Relaxed structures from a DFT study of a vacancy of Se beside a vacancy of Se in the same plane in free-standing monolayer 2H-WSe2

They can include metastable forms and reference structures, such as a clean host or a free molecule. Learned potentials proposed many of the starting structures, and made any amorphous part.

A slab (Se70W36, charge -2), relaxed in r2SCAN+rVV10:
106
Lattice="19.7951 0 0 -9.8975 17.143 0 0 0 19" pbc="T T F"
Se -0.002 1.808 7.607
Se -1.735 4.81 7.607
Se 3.329 1.89 7.851
Se 16.621 1.978 7.909
Se 1.56 4.711 7.904
Se 14.82 4.798 7.91
Se -3.348 7.675 7.859
Se 0.002 7.654 7.851
Se -1.639 10.528 7.932
Se -8.225 16.123 7.86
Se -4.9 16.175 7.933
Se 8.265 16.152 7.91
Se 6.608 1.921 8.005
Se 9.919 1.927 8.037
Se 13.247 1.934 7.997
Se 4.881 4.764 8.035
Se 11.525 4.77 8.03
Se 3.266 7.561 8.035
Se 13.155 7.626 7.992
Se -4.966 10.493 7.966
Se 1.668 10.478 8.005
Se 11.522 10.463 8.022
Se -6.594 13.312 7.966
Se -3.274 13.349 7.968
Se 3.328 13.343 8.037
Se 6.594 13.312 8.03
Se 9.882 13.296 7.992
Se 0.038 13.36 7.999
Se -1.608 16.211 7.999
Se 1.695 16.218 8.027
Se 4.998 16.221 7.997
Se 8.212 4.768 8.065
Se 6.557 7.596 8.081
Se 9.858 7.608 8.063
Se 4.936 10.444 8.065
Se 8.218 10.449 8.063
W -1.299 3.061 9.312
W 0.081 0.076 9.43
W 1.501 2.608 9.428
W -3.195 5.748 9.429
W -0.29 5.712 9.427
W -1.661 8.576 9.534
W -6.601 17.133 9.534
W 16.612 0.065 9.581
W 4.887 2.828 9.634
W 14.96 2.927 9.581
W 13.216 5.729 9.645
W 1.592 8.535 9.634
W -4.949 8.575 9.61
W -3.295 11.436 9.618
W 0 11.435 9.64
W -8.246 14.285 9.61
W -4.942 14.287 9.619
W -1.632 14.297 9.65
W 8.269 14.296 9.645
W -3.295 17.141 9.641
W 9.927 0.015 9.683
W 13.266 0.041 9.672
W 8.242 2.851 9.701
W 11.596 2.869 9.686
W 3.146 5.627 9.65
W 6.533 5.684 9.727
W 9.885 5.704 9.721
W 4.889 8.532 9.727
W 8.217 8.555 9.737
W 11.538 8.568 9.693
W -6.597 11.43 9.653
W 3.29 11.428 9.701
W 6.583 11.424 9.721
W 9.889 11.424 9.693
W 1.676 14.305 9.683
W 4.982 14.324 9.686
Se 16.913 2.147 11.088
Se 1.154 4.477 11.121
Se 3.13 1.862 11.215
Se 15.032 4.814 11.213
Se -0.123 7.496 11.214
Se -3.234 7.552 11.204
Se -8.274 16.282 11.205
Se 8.385 16.327 11.213
Se 6.542 1.889 11.319
Se 13.343 1.967 11.304
Se 4.799 4.699 11.334
Se 3.169 7.523 11.334
Se 13.235 7.619 11.317
Se -1.659 10.438 11.259
Se 1.607 10.437 11.319
Se -4.926 10.464 11.292
Se 11.562 10.486 11.343
Se -3.299 13.334 11.29
Se 0.005 13.333 11.32
Se -6.598 13.36 11.292
Se 9.916 13.368 11.317
Se -4.987 16.203 11.26
Se -1.648 16.197 11.32
Se 1.707 16.224 11.337
Se 5.075 16.288 11.304
Se 9.931 1.914 11.35
Se 8.215 4.742 11.378
Se 11.599 4.766 11.35
Se 6.542 7.587 11.393
Se 9.898 7.612 11.38
Se 4.914 10.459 11.378
Se 8.242 10.482 11.38
Se 3.323 13.359 11.35
Se 6.627 13.378 11.35

A slab (Se70W36, charge -2, net moment 2 μB), relaxed in r2SCAN+rVV10:
106
Lattice="19.7951 0 0 -9.8975 17.143 0 0 0 19" pbc="T T F"
Se -0.015 1.86 7.654
Se -1.696 4.773 7.653
Se 1.655 4.765 7.797
Se -3.327 7.65 7.848
Se -8.235 16.153 7.848
Se 3.29 1.912 7.873
Se 16.563 1.945 7.863
Se 14.821 4.771 7.879
Se 0.002 7.609 7.873
Se -4.958 10.485 7.948
Se -1.64 10.498 7.928
Se -6.596 13.322 7.948
Se -4.926 16.189 7.928
Se 8.243 16.166 7.879
Se 6.602 1.915 7.972
Se 9.909 1.916 8.006
Se 13.227 1.919 7.973
Se 4.927 4.767 7.983
Se 8.232 4.764 8.021
Se 11.534 4.763 7.993
Se 3.292 7.599 7.983
Se 6.579 7.609 8.024
Se 9.874 7.611 8.017
Se 13.171 7.62 7.96
Se 1.66 10.475 7.972
Se 4.942 10.463 8.021
Se 8.229 10.462 8.017
Se 11.532 10.468 7.986
Se -3.285 13.342 7.955
Se 0.021 13.348 7.981
Se 3.314 13.339 8.006
Se 6.592 13.323 7.993
Se 9.885 13.312 7.96
Se -1.627 16.203 7.981
Se 1.674 16.205 7.998
Se 4.975 16.211 7.973
W 0.02 0.064 9.425
W 1.464 2.859 9.405
W -1.437 2.981 9.358
W -0.092 5.554 9.405
W -3.235 5.7 9.425
W -1.67 8.543 9.532
W -6.633 17.141 9.532
W 6.593 0.005 9.623
W 13.239 0.025 9.645
W 16.579 0.064 9.564
W 4.905 2.848 9.602
W 14.942 2.899 9.564
W 3.207 5.662 9.607
W 13.223 5.714 9.613
W 1.619 8.539 9.602
W -4.94 8.561 9.587
W -6.596 11.431 9.627
W -3.294 11.426 9.606
W 0.001 11.423 9.623
W -8.253 14.3 9.587
W -4.949 14.292 9.606
W -1.644 14.29 9.635
W 8.261 14.31 9.613
W 9.914 0.007 9.659
W 8.237 2.85 9.666
W 11.581 2.864 9.655
W 6.561 5.7 9.677
W 9.897 5.707 9.678
W 4.918 8.548 9.677
W 8.231 8.562 9.687
W 11.545 8.568 9.653
W 3.287 11.424 9.666
W 6.591 11.433 9.678
W 9.893 11.43 9.653
W 1.663 14.298 9.659
W 4.971 14.313 9.655
Se 3.097 1.925 11.149
Se 16.815 2.09 11.141
Se -0.084 7.435 11.148
Se 1.355 4.593 11.2
Se 15.007 4.784 11.206
Se -3.248 7.522 11.189
Se -1.654 10.419 11.246
Se -5.002 16.217 11.246
Se -8.307 16.285 11.189
Se 8.347 16.32 11.206
Se 6.539 1.899 11.296
Se 9.918 1.912 11.32
Se 13.312 1.95 11.278
Se 4.848 4.722 11.293
Se 8.228 4.749 11.335
Se 11.598 4.766 11.314
Se 3.213 7.553 11.293
Se 6.564 7.6 11.347
Se 9.905 7.616 11.336
Se 13.235 7.611 11.282
Se 1.614 10.429 11.296
Se -4.931 10.455 11.27
Se 4.927 10.467 11.335
Se 8.248 10.485 11.336
Se 11.56 10.484 11.308
Se -3.308 13.329 11.278
Se -0.002 13.324 11.3
Se 3.315 13.349 11.32
Se -6.608 13.361 11.27
Se 6.627 13.377 11.314
Se 9.909 13.372 11.282
Se -1.659 16.195 11.3
Se 1.687 16.213 11.316
Se 5.045 16.269 11.278

A slab (Se70W36, charge -2), relaxed in r2SCAN+rVV10:
106
Lattice="19.7951 0 0 -9.8975 17.143 0 0 0 19" pbc="T T F"
Se -0.016 1.914 7.662
Se -1.638 4.731 7.67
Se 1.713 4.805 7.727
Se 16.519 1.912 7.816
Se 3.284 1.923 7.865
Se 14.86 4.768 7.906
Se -3.307 7.574 7.903
Se 0.012 7.61 7.859
Se -1.648 10.478 7.936
Se -8.286 16.195 7.897
Se -4.948 16.19 7.936
Se 8.257 16.186 7.898
Se 6.603 1.912 7.959
Se 9.905 1.912 7.994
Se 13.211 1.909 7.961
Se 4.958 4.775 7.954
Se 8.253 4.767 8.008
Se 11.556 4.763 7.994
Se 3.318 7.622 7.954
Se 6.604 7.62 8.008
Se 9.897 7.615 8.018
Se 13.192 7.612 7.98
Se -4.952 10.465 7.969
Se 1.661 10.479 7.958
Se 4.957 10.476 8.007
Se 8.246 10.471 8.017
Se 11.544 10.47 8.004
Se -6.606 13.33 7.968
Se -3.299 13.333 7.966
Se 0.008 13.338 7.975
Se 3.31 13.335 7.993
Se 6.604 13.334 7.992
Se 9.891 13.324 7.977
Se -1.643 16.195 7.976
Se 1.658 16.195 7.983
Se 4.959 16.195 7.958
W -1.592 2.874 9.375
W 1.491 2.964 9.358
W 0.009 5.556 9.362
W 3.251 0.015 9.542
W -0.059 0.15 9.468
W -3.179 5.581 9.478
W -1.653 8.523 9.543
W 6.583 0.008 9.619
W 9.904 0.002 9.647
W 13.223 0.013 9.63
W 16.547 0.058 9.56
W 4.912 2.861 9.581
W 11.576 2.856 9.648
W 14.93 2.866 9.563
W 3.239 5.681 9.573
W 13.241 5.701 9.63
W -4.927 8.538 9.611
W 1.636 8.541 9.582
W -6.589 11.43 9.645
W -3.291 11.416 9.62
W 0.001 11.413 9.619
W -8.264 14.314 9.608
W -4.956 14.297 9.619
W -1.651 14.284 9.634
W 1.655 14.289 9.646
W 4.964 14.307 9.647
W 8.259 14.322 9.626
W 8.238 2.85 9.653
W 6.581 5.709 9.658
W 9.912 5.706 9.674
W 4.939 8.559 9.658
W 8.246 8.567 9.683
W 11.56 8.563 9.667
W 3.291 11.423 9.652
W 6.6 11.441 9.673
W 9.899 11.437 9.665
Se 3.083 1.97 11.117
Se -0.047 7.416 11.128
Se 16.739 2.038 11.191
Se 1.428 4.644 11.207
Se 15.008 4.734 11.234
Se -3.222 7.471 11.195
Se -8.34 16.323 11.192
Se 8.305 16.335 11.232
Se 6.534 1.907 11.283
Se 9.909 1.906 11.309
Se 13.29 1.929 11.271
Se 4.867 4.735 11.269
Se 8.236 4.749 11.322
Se 11.601 4.753 11.315
Se 3.238 7.563 11.269
Se 6.576 7.604 11.333
Se 9.911 7.612 11.338
Se 13.245 7.597 11.302
Se -4.922 10.445 11.288
Se -1.644 10.404 11.252
Se 1.623 10.422 11.283
Se 4.934 10.471 11.322
Se 8.251 10.487 11.338
Se 11.564 10.483 11.321
Se -3.309 13.327 11.286
Se -0.004 13.316 11.294
Se 3.307 13.342 11.309
Se -6.611 13.368 11.287
Se 6.62 13.379 11.313
Se 9.904 13.38 11.299
Se -5.011 16.231 11.252
Se -1.668 16.195 11.293
Se 1.673 16.203 11.303
Se 5.018 16.254 11.27

A slab (Se70W36, charge -2, net moment 2 μB), relaxed in HSE06:
106
Lattice="19.7233 0 0 -9.8616 17.0809 0 0 0 19" pbc="T T F"
Se -0.015 1.854 7.665
Se -1.688 4.755 7.664
Se 1.658 4.752 7.79
Se -3.313 7.625 7.845
Se -8.201 16.093 7.845
Se 3.281 1.906 7.871
Se 16.508 1.94 7.867
Se 14.765 4.751 7.877
Se 0.005 7.583 7.87
Se -4.938 10.448 7.945
Se -1.632 10.46 7.926
Se -6.57 13.274 7.945
Se -4.906 16.131 7.926
Se 8.21 16.104 7.876
Se 6.58 1.909 7.969
Se 9.874 1.909 8.003
Se 13.179 1.911 7.971
Se 8.205 4.748 8.017
Se 11.494 4.746 7.991
Se 4.914 4.752 7.98
Se 3.285 7.573 7.98
Se 6.559 7.582 8.019
Se 9.841 7.584 8.012
Se 13.125 7.592 7.958
Se 1.656 10.438 7.968
Se 4.927 10.425 8.016
Se 8.201 10.424 8.012
Se 11.492 10.43 7.982
Se -3.272 13.294 7.952
Se 0.022 13.3 7.978
Se 3.303 13.291 8.002
Se 6.57 13.274 7.989
Se 9.851 13.263 7.957
Se -1.62 16.144 7.978
Se 1.669 16.147 7.995
Se 4.958 16.152 7.971
W 0.017 0.051 9.421
W 1.469 2.859 9.397
W -1.433 2.97 9.362
W -0.076 5.538 9.396
W -3.233 5.681 9.422
W -1.66 8.513 9.527
W -6.607 17.079 9.528
W 6.57 0.005 9.617
W 13.191 0.025 9.639
W 16.519 0.061 9.561
W 4.89 2.84 9.596
W 11.539 2.854 9.649
W 14.887 2.887 9.562
W 3.201 5.643 9.602
W 13.176 5.693 9.609
W -4.921 8.53 9.581
W 1.617 8.51 9.596
W 11.505 8.537 9.647
W -6.571 11.389 9.62
W -3.281 11.385 9.599
W 0.003 11.381 9.616
W 9.859 11.388 9.646
W -8.222 14.247 9.58
W -4.929 14.241 9.6
W -1.637 14.238 9.628
W 4.954 14.26 9.648
W 8.232 14.256 9.607
W 9.879 0.007 9.652
W 8.209 2.841 9.659
W 6.542 5.682 9.67
W 9.862 5.687 9.671
W 4.905 8.518 9.67
W 8.204 8.532 9.679
W 3.278 11.383 9.658
W 6.569 11.391 9.67
W 1.659 14.245 9.652
Se 3.088 1.92 11.138
Se 16.746 2.076 11.138
Se -0.079 7.409 11.137
Se 1.363 4.584 11.192
Se 14.948 4.767 11.201
Se -3.237 7.497 11.179
Se -1.646 10.381 11.236
Se -8.275 16.222 11.18
Se -4.981 16.158 11.237
Se 8.316 16.254 11.199
Se 6.517 1.893 11.285
Se 9.882 1.905 11.31
Se 13.261 1.942 11.27
Se 4.836 4.707 11.283
Se 8.201 4.733 11.324
Se 11.556 4.749 11.304
Se 3.207 7.529 11.283
Se 6.544 7.574 11.336
Se 9.871 7.589 11.326
Se 13.188 7.584 11.273
Se -4.912 10.417 11.259
Se 1.611 10.392 11.285
Se 4.912 10.429 11.324
Se 8.22 10.448 11.325
Se 11.519 10.446 11.298
Se -6.583 13.312 11.259
Se -3.294 13.281 11.268
Se 0 13.275 11.29
Se 3.304 13.3 11.309
Se 6.604 13.327 11.303
Se 9.875 13.322 11.272
Se -1.652 16.136 11.29
Se 1.681 16.153 11.305
Se 5.026 16.207 11.269

A slab (Se70W36, charge -1, net moment 1 μB), relaxed in HSE06:
106
Lattice="19.7233 0 0 -9.8616 17.0809 0 0 0 19" pbc="T T F"
Se -0.016 1.845 7.645
Se -1.698 4.758 7.645
Se 3.285 1.91 7.875
Se 16.5 1.935 7.852
Se 1.604 4.721 7.865
Se 14.783 4.773 7.897
Se -3.317 7.616 7.863
Se 0.01 7.583 7.875
Se -1.631 10.466 7.929
Se -8.212 16.094 7.864
Se -4.9 16.128 7.929
Se 8.238 16.11 7.898
Se 6.577 1.916 7.983
Se 9.876 1.917 8.009
Se 13.183 1.921 7.972
Se 4.893 4.754 8.005
Se 8.199 4.753 8.031
Se 11.496 4.754 8.002
Se 3.277 7.554 8.005
Se 6.554 7.579 8.041
Se 9.839 7.586 8.029
Se 13.123 7.597 7.973
Se -4.94 10.446 7.956
Se 1.661 10.432 7.983
Se 4.929 10.417 8.031
Se 8.202 10.421 8.029
Se 11.491 10.43 7.998
Se -6.572 13.273 7.956
Se -3.27 13.295 7.957
Se 0.028 13.301 7.98
Se 3.311 13.288 8.009
Se 6.579 13.273 8.002
Se 9.853 13.261 7.973
Se -1.615 16.148 7.98
Se 4.968 16.15 7.973
Se 1.676 16.151 7.998
W -1.45 2.959 9.327
W 0.052 0.096 9.443
W 1.474 2.731 9.431
W -0.184 5.602 9.43
W -3.18 5.691 9.442
W 3.266 0.005 9.534
W -1.65 8.519 9.534
W 6.573 0.005 9.622
W 13.203 0.031 9.64
W 16.531 0.064 9.562
W 4.881 2.837 9.617
W 14.895 2.897 9.561
W 3.183 5.633 9.632
W 13.179 5.703 9.623
W -4.921 8.531 9.597
W 1.61 8.502 9.617
W -6.57 11.39 9.633
W -3.28 11.386 9.606
W 0.004 11.383 9.622
W -8.221 14.247 9.598
W -4.929 14.241 9.606
W -1.632 14.241 9.63
W 8.241 14.255 9.623
W 9.884 0.012 9.654
W 8.212 2.845 9.669
W 11.545 2.859 9.655
W 6.533 5.678 9.69
W 9.862 5.689 9.685
W 4.896 8.513 9.69
W 8.202 8.531 9.699
W 11.506 8.539 9.664
W 3.283 11.382 9.67
W 6.571 11.389 9.686
W 9.861 11.389 9.664
W 1.665 14.248 9.654
W 4.961 14.263 9.655
Se 16.753 2.081 11.126
Se 3.111 1.89 11.181
Se 1.303 4.547 11.162
Se 14.965 4.775 11.201
Se -0.095 7.441 11.18
Se -3.222 7.508 11.195
Se -1.645 10.389 11.243
Se -8.257 16.231 11.195
Se -4.974 16.155 11.244
Se 8.331 16.266 11.201
Se 6.524 1.89 11.295
Se 9.889 1.906 11.316
Se 13.271 1.948 11.271
Se 4.827 4.702 11.308
Se 8.2 4.732 11.34
Se 11.559 4.75 11.316
Se 3.198 7.522 11.308
Se 9.871 7.588 11.344
Se 13.189 7.587 11.292
Se -4.908 10.421 11.272
Se 1.611 10.398 11.295
Se 4.911 10.429 11.34
Se 8.22 10.448 11.344
Se 11.522 10.448 11.315
Se -6.577 13.313 11.272
Se -3.289 13.284 11.271
Se 0.004 13.28 11.293
Se 3.308 13.304 11.316
Se 6.605 13.329 11.317
Se 9.878 13.322 11.293
Se -1.646 16.138 11.293
Se 1.69 16.159 11.305
Se 5.036 16.213 11.272
Se 6.541 7.572 11.355

A slab (Se70W36, charge -2), relaxed in HSE06:
106
Lattice="19.7233 0 0 -9.8616 17.0809 0 0 0 19" pbc="T T F"
Se 0 1.796 7.617
Se -1.732 4.795 7.617
Se 3.32 1.882 7.848
Se 0.003 7.628 7.848
Se 16.565 1.972 7.91
Se 1.544 4.687 7.913
Se 14.764 4.781 7.908
Se -3.337 7.648 7.859
Se -1.634 10.492 7.928
Se -8.194 16.06 7.859
Se -4.879 16.114 7.928
Se 8.235 16.089 7.908
Se 6.584 1.914 8.002
Se 9.884 1.92 8.033
Se 13.2 1.928 7.994
Se 4.86 4.746 8.034
Se 11.483 4.754 8.027
Se 3.253 7.529 8.034
Se 13.107 7.598 7.991
Se 1.662 10.438 8.002
Se 11.48 10.423 8.019
Se -4.949 10.453 7.964
Se 9.847 13.245 7.991
Se -6.57 13.262 7.964
Se -3.262 13.299 7.964
Se 0.039 13.312 7.994
Se 3.317 13.293 8.033
Se 6.571 13.261 8.027
Se -1.601 16.152 7.994
Se 1.691 16.159 8.023
Se 4.982 16.161 7.995
Se 8.182 4.751 8.061
Se 6.533 7.567 8.077
Se 9.822 7.58 8.059
Se 4.918 10.404 8.061
Se 8.189 10.409 8.059
W -1.293 3.049 9.312
W 0.081 0.065 9.428
W 1.509 2.588 9.426
W -3.191 5.731 9.428
W -0.292 5.707 9.426
W -1.654 8.548 9.528
W -6.573 17.067 9.528
W 16.555 0.061 9.576
W 4.87 2.816 9.629
W 14.905 2.919 9.576
W 3.135 5.606 9.649
W 13.166 5.709 9.64
W -4.932 8.544 9.606
W 1.587 8.503 9.629
W -6.574 11.387 9.647
W -3.284 11.394 9.612
W 0 11.394 9.633
W -8.216 14.231 9.606
W -4.923 14.233 9.612
W -1.625 14.244 9.642
W 8.24 14.241 9.64
W -3.281 17.077 9.633
W 9.892 0.014 9.675
W 13.219 0.04 9.664
W 8.213 2.841 9.693
W 11.553 2.859 9.679
W 6.509 5.663 9.721
W 9.848 5.684 9.714
W 4.872 8.499 9.721
W 8.187 8.522 9.73
W 11.495 8.536 9.687
W 3.28 11.386 9.693
W 6.559 11.38 9.714
W 9.853 11.38 9.687
W 1.671 14.253 9.675
W 4.965 14.269 9.679
Se 16.847 2.135 11.079
Se 1.159 4.465 11.105
Se 3.126 1.847 11.212
Se 14.973 4.798 11.207
Se -3.221 7.528 11.197
Se -0.125 7.477 11.211
Se -1.653 10.402 11.249
Se -4.967 16.142 11.249
Se -8.24 16.221 11.197
Se 8.355 16.261 11.207
Se 6.52 1.88 11.308
Se 9.895 1.906 11.339
Se 13.294 1.96 11.293
Se 4.784 4.681 11.326
Se 11.555 4.749 11.34
Se 3.159 7.496 11.326
Se 13.186 7.592 11.309
Se -4.908 10.427 11.283
Se 1.601 10.4 11.308
Se 11.519 10.446 11.335
Se -6.573 13.31 11.283
Se -3.286 13.286 11.28
Se 0.006 13.285 11.308
Se 3.311 13.31 11.339
Se 6.603 13.326 11.34
Se 9.88 13.317 11.309
Se -1.641 16.137 11.308
Se 1.701 16.165 11.325
Se 5.057 16.226 11.293
Se 8.185 4.723 11.368
Se 6.518 7.559 11.383
Se 9.861 7.584 11.37
Se 4.896 10.42 11.368
Se 8.211 10.441 11.37

A slab (Se70W36), relaxed in rev-vdW-DF2:
106
Lattice="19.8263 0 0 -9.9132 17.1701 0 0 0 19" pbc="T T F"
Se -0.025 1.885 7.63
Se -1.685 4.759 7.63
Se 16.55 1.924 7.803
Se 1.627 4.755 7.838
Se 3.292 1.929 7.866
Se 14.878 4.795 7.887
Se -3.325 7.619 7.872
Se 0.012 7.61 7.866
Se -4.965 10.492 7.946
Se -1.645 10.504 7.922
Se -6.614 13.348 7.946
Se -3.297 13.359 7.948
Se -8.282 16.205 7.873
Se -4.944 16.217 7.923
Se 8.287 16.211 7.888
Se 6.607 1.925 7.964
Se 9.921 1.923 7.987
Se 13.238 1.925 7.952
Se 4.931 4.782 7.978
Se 8.248 4.778 8.006
Se 11.562 4.777 7.981
Se 3.303 7.603 7.978
Se 6.596 7.624 8.014
Se 9.898 7.628 8.006
Se 13.2 7.631 7.959
Se 1.666 10.483 7.964
Se 4.958 10.478 8.006
Se 8.25 10.481 8.006
Se 11.553 10.486 7.983
Se 6.614 13.348 7.982
Se 9.904 13.339 7.959
Se 0.018 13.362 7.964
Se 3.321 13.354 7.987
Se -1.637 16.228 7.964
Se 1.673 16.228 7.975
Se 4.981 16.225 7.952
W -1.542 2.925 9.328
W 1.478 2.79 9.435
W -0.15 5.609 9.435
W 3.268 0.022 9.55
W 0.011 0.144 9.471
W -3.175 5.661 9.471
W -1.651 8.543 9.549
W 6.598 0.007 9.628
W 13.26 0.024 9.637
W 16.602 0.072 9.562
W 4.907 2.86 9.618
W 14.972 2.895 9.562
W 3.214 5.671 9.629
W 13.254 5.723 9.629
W 1.626 8.543 9.618
W -4.943 8.565 9.61
W -6.606 11.449 9.641
W -3.301 11.437 9.617
W 0.001 11.434 9.628
W -8.272 14.33 9.61
W -4.963 14.317 9.617
W -1.648 14.311 9.635
W 8.279 14.34 9.63
W 9.927 0.008 9.654
W 8.252 2.86 9.668
W 11.598 2.871 9.655
W 6.576 5.712 9.684
W 9.917 5.719 9.682
W 4.93 8.562 9.684
W 8.251 8.579 9.695
W 11.569 8.581 9.666
W 3.299 11.439 9.668
W 6.607 11.452 9.683
W 9.912 11.452 9.667
W 1.666 14.317 9.654
W 4.981 14.332 9.655
Se 3.124 1.924 11.204
Se 16.807 2.072 11.17
Se 1.347 4.594 11.189
Se 15.036 4.776 11.233
Se -3.238 7.522 11.219
Se -0.076 7.467 11.204
Se -8.322 16.328 11.22
Se 8.35 16.358 11.234
Se 6.555 1.905 11.316
Se 9.934 1.914 11.335
Se 13.329 1.95 11.29
Se 4.866 4.737 11.325
Se 11.617 4.771 11.337
Se 3.231 7.569 11.325
Se 13.257 7.619 11.319
Se -1.653 10.433 11.273
Se 1.623 10.448 11.316
Se -4.936 10.47 11.302
Se 11.579 10.501 11.339
Se 0 13.344 11.316
Se -6.619 13.384 11.302
Se -3.312 13.35 11.299
Se 3.32 13.369 11.336
Se 6.636 13.399 11.337
Se 9.923 13.394 11.32
Se -5.01 16.245 11.274
Se -1.661 16.221 11.316
Se 1.689 16.237 11.325
Se 5.048 16.292 11.29
Se 8.247 4.759 11.357
Se 6.582 7.616 11.37
Se 9.924 7.628 11.363
Se 4.941 10.486 11.357
Se 8.263 10.503 11.363

A slab (Se70W36, charge -1, net moment 1 μB), relaxed in rev-vdW-DF2:
106
Lattice="19.8263 0 0 -9.9132 17.1701 0 0 0 19" pbc="T T F"
Se -0.017 1.853 7.617
Se -1.71 4.783 7.616
Se 16.583 1.943 7.839
Se 3.3 1.919 7.865
Se 1.608 4.743 7.856
Se 14.861 4.798 7.886
Se 0.008 7.621 7.865
Se -3.335 7.654 7.853
Se -4.967 10.501 7.944
Se -1.641 10.519 7.918
Se -6.607 13.342 7.944
Se -3.288 13.364 7.947
Se -8.257 16.179 7.854
Se -4.928 16.213 7.918
Se 8.282 16.195 7.887
Se 6.611 1.924 7.972
Se 9.926 1.925 7.999
Se 13.249 1.93 7.961
Se 4.915 4.776 7.995
Se 8.239 4.776 8.022
Se 11.554 4.777 7.991
Se 3.289 7.592 7.995
Se 6.584 7.617 8.032
Se 9.888 7.624 8.019
Se 13.192 7.635 7.961
Se 1.667 10.487 7.972
Se 4.951 10.471 8.022
Se 8.243 10.475 8.02
Se 11.549 10.484 7.987
Se 6.61 13.341 7.991
Se 9.903 13.331 7.962
Se 0.027 13.37 7.97
Se 3.326 13.357 7.999
Se -1.625 16.232 7.97
Se 1.683 16.234 7.987
Se 4.992 16.233 7.961
W -1.456 2.977 9.325
W 1.472 2.734 9.44
W -0.2 5.627 9.439
W -3.189 5.715 9.449
W 3.281 0.005 9.543
W 0.051 0.106 9.45
W -1.66 8.562 9.543
W 6.606 0.004 9.631
W 13.271 0.031 9.649
W 16.614 0.067 9.568
W 4.905 2.847 9.625
W 14.974 2.908 9.567
W 3.192 5.658 9.64
W 13.247 5.73 9.631
W 1.614 8.548 9.625
W -4.947 8.576 9.606
W -6.605 11.449 9.642
W -3.299 11.444 9.615
W 0.002 11.442 9.631
W -8.264 14.322 9.606
W -4.956 14.315 9.615
W -1.642 14.314 9.639
W 8.281 14.331 9.631
W 9.934 0.01 9.664
W 8.253 2.857 9.679
W 11.605 2.872 9.665
W 6.564 5.704 9.7
W 9.911 5.717 9.695
W 4.917 8.556 9.7
W 8.243 8.575 9.708
W 11.565 8.582 9.673
W 3.296 11.442 9.679
W 6.602 11.449 9.695
W 9.911 11.448 9.673
W 1.672 14.321 9.664
W 4.985 14.337 9.665
Se 16.852 2.099 11.146
Se 3.124 1.901 11.21
Se 1.295 4.562 11.186
Se 15.046 4.798 11.225
Se -3.24 7.543 11.221
Se -0.096 7.476 11.208
Se -8.305 16.316 11.222
Se 8.374 16.355 11.226
Se 6.556 1.898 11.324
Se 9.94 1.915 11.345
Se 13.342 1.958 11.299
Se 4.846 4.724 11.336
Se 11.619 4.773 11.345
Se 3.209 7.558 11.336
Se 13.258 7.625 11.32
Se -1.655 10.441 11.272
Se -4.935 10.475 11.301
Se 1.617 10.452 11.324
Se 11.581 10.502 11.343
Se 0.003 13.349 11.322
Se -6.613 13.382 11.301
Se -3.308 13.352 11.3
Se 3.324 13.374 11.345
Se 6.638 13.399 11.345
Se 9.928 13.393 11.32
Se -5.002 16.239 11.273
Se -1.656 16.221 11.322
Se 1.698 16.243 11.334
Se 5.062 16.299 11.299
Se 8.241 4.755 11.369
Se 6.571 7.61 11.384
Se 9.921 7.627 11.372
Se 4.934 10.483 11.369
Se 8.261 10.502 11.372

A slab (Se70W36, charge -2), relaxed in rev-vdW-DF2:
106
Lattice="19.8263 0 0 -9.9132 17.1701 0 0 0 19" pbc="T T F"
Se 0.002 1.81 7.593
Se -1.736 4.821 7.593
Se 3.341 1.891 7.832
Se -3.35 7.688 7.845
Se 0.004 7.671 7.832
Se -8.235 16.149 7.846
Se 16.654 1.984 7.904
Se 1.561 4.717 7.891
Se 14.845 4.806 7.896
Se -1.64 10.546 7.917
Se -4.905 16.2 7.918
Se 8.28 16.177 7.897
Se 6.621 1.923 7.988
Se 9.937 1.93 8.02
Se 13.269 1.937 7.981
Se 4.889 4.771 8.02
Se 8.227 4.775 8.048
Se 11.545 4.778 8.014
Se 3.271 7.572 8.019
Se 9.876 7.62 8.046
Se 13.18 7.638 7.976
Se -4.971 10.51 7.951
Se 1.672 10.496 7.988
Se 4.944 10.46 8.048
Se 8.233 10.466 8.046
Se 11.543 10.48 8.005
Se -6.601 13.334 7.951
Se 6.606 13.333 8.014
Se 9.9 13.318 7.976
Se -3.277 13.37 7.952
Se 0.039 13.382 7.982
Se 3.335 13.364 8.02
Se -1.609 16.237 7.982
Se 1.7 16.244 8.011
Se 5.008 16.247 7.981
Se 6.568 7.608 8.064
W -1.292 3.07 9.319
W 0.083 0.075 9.433
W 1.516 2.609 9.428
W -0.287 5.732 9.428
W -3.199 5.758 9.432
W -1.66 8.591 9.535
W -6.608 17.16 9.536
W 16.638 0.064 9.584
W 4.898 2.828 9.634
W 14.983 2.93 9.583
W 13.238 5.737 9.646
W -4.953 8.59 9.611
W 1.594 8.552 9.633
W -3.299 11.455 9.619
W 0.002 11.455 9.64
W -8.255 14.309 9.612
W -4.947 14.309 9.62
W -1.633 14.32 9.65
W 8.283 14.319 9.646
W -3.297 17.168 9.641
W 9.944 0.014 9.683
W 13.288 0.04 9.672
W 8.258 2.855 9.7
W 11.616 2.873 9.686
W 3.149 5.634 9.651
W 6.545 5.691 9.726
W 9.902 5.713 9.72
W 4.897 8.545 9.726
W 8.232 8.568 9.736
W 11.559 8.582 9.692
W -6.605 11.449 9.654
W 3.297 11.447 9.7
W 6.594 11.443 9.72
W 9.907 11.443 9.692
W 1.68 14.328 9.683
W 4.991 14.346 9.686
Se 16.944 2.151 11.103
Se 1.151 4.48 11.13
Se 3.141 1.865 11.235
Se 15.057 4.822 11.23
Se -0.119 7.511 11.234
Se -3.237 7.566 11.222
Se -8.284 16.307 11.223
Se 8.4 16.352 11.231
Se 6.555 1.891 11.335
Se 13.364 1.969 11.321
Se 4.808 4.705 11.348
Se 3.174 7.535 11.348
Se 13.259 7.631 11.333
Se -4.932 10.482 11.309
Se -1.659 10.455 11.276
Se 1.611 10.455 11.334
Se -6.606 13.381 11.31
Se -3.302 13.356 11.308
Se 0.007 13.355 11.336
Se 9.934 13.39 11.333
Se -4.992 16.229 11.277
Se -1.648 16.223 11.336
Se 5.083 16.313 11.321
Se 9.948 1.917 11.365
Se 8.229 4.749 11.393
Se 11.618 4.774 11.366
Se 6.553 7.599 11.407
Se 9.916 7.625 11.395
Se 4.923 10.476 11.393
Se 8.257 10.498 11.395
Se 11.582 10.502 11.359
Se 3.33 13.381 11.365
Se 6.639 13.398 11.366
Se 1.711 16.25 11.352
